Relaxed crystal structures

CaBi2Te4 (R-3m), relaxed in r2SCAN+rVV10:
{"group": "R-3m", "cell": {"a": 4.41, "c": 43.465}, "sites": [["Ca", "3a", 0, 0, 0], ["Bi", "6c", 0, 0, 0.2429], ["Te", "6c", 0, 0, 0.1292], ["Te", "6c", 0, 0, 0.3762]]}

SrBi2Te4 (R-3m), relaxed in r2SCAN+rVV10:
{"group": "R-3m", "cell": {"a": 4.468, "c": 44.071}, "sites": [["Sr", "3a", 0, 0, 0], ["Bi", "6c", 0, 0, 0.2411], ["Te", "6c", 0, 0, 0.1299], ["Te", "6c", 0, 0, 0.3794]]}

Bi2MgTe4 (R-3m), relaxed in r2SCAN+rVV10:
{"group": "R-3m", "cell": {"a": 4.337, "c": 42.492}, "sites": [["Mg", "3a", 0, 0, 0], ["Bi", "6c", 0, 0, 0.2455], ["Te", "6c", 0, 0, 0.1283], ["Te", "6c", 0, 0, 0.3714]]}

CaBi2Te4 (R-3m), relaxed in r2SCAN+rVV10:
{"group": "R-3m", "cell": {"a": 4.423, "c": 84.929}, "sites": [["Te", "3a", 0, 0, 0], ["Bi", "6c", 0, 0, 0.3572], ["Te", "6c", 0, 0, 0.2895], ["Te", "6c", 0, 0, 0.0789], ["Bi", "6c", 0, 0, 0.432], ["Te", "6c", 0, 0, 0.2104], ["Ca", "6c", 0, 0, 0.1449], ["Te", "3b", 0, 0, 0.5]]}

CaBi2Te4 (Pnma), relaxed in r2SCAN+rVV10:
{"group": "Pnma", "cell": {"a": 13.879, "b": 4.361, "c": 15.967}, "sites": [["Ca", "4c", 0.7603, 0.25, 0.6687], ["Bi", "4c", 0.4108, 0.25, 0.0929], ["Bi", "4c", 0.4445, 0.25, 0.6129], ["Te", "4c", 0.1957, 0.25, 0.1784], ["Te", "4c", 0.1239, 0.25, 0.4447], ["Te", "4c", 0.5639, 0.25, 0.7791], ["Te", "4c", 0.3931, 0.25, 0.425]]}
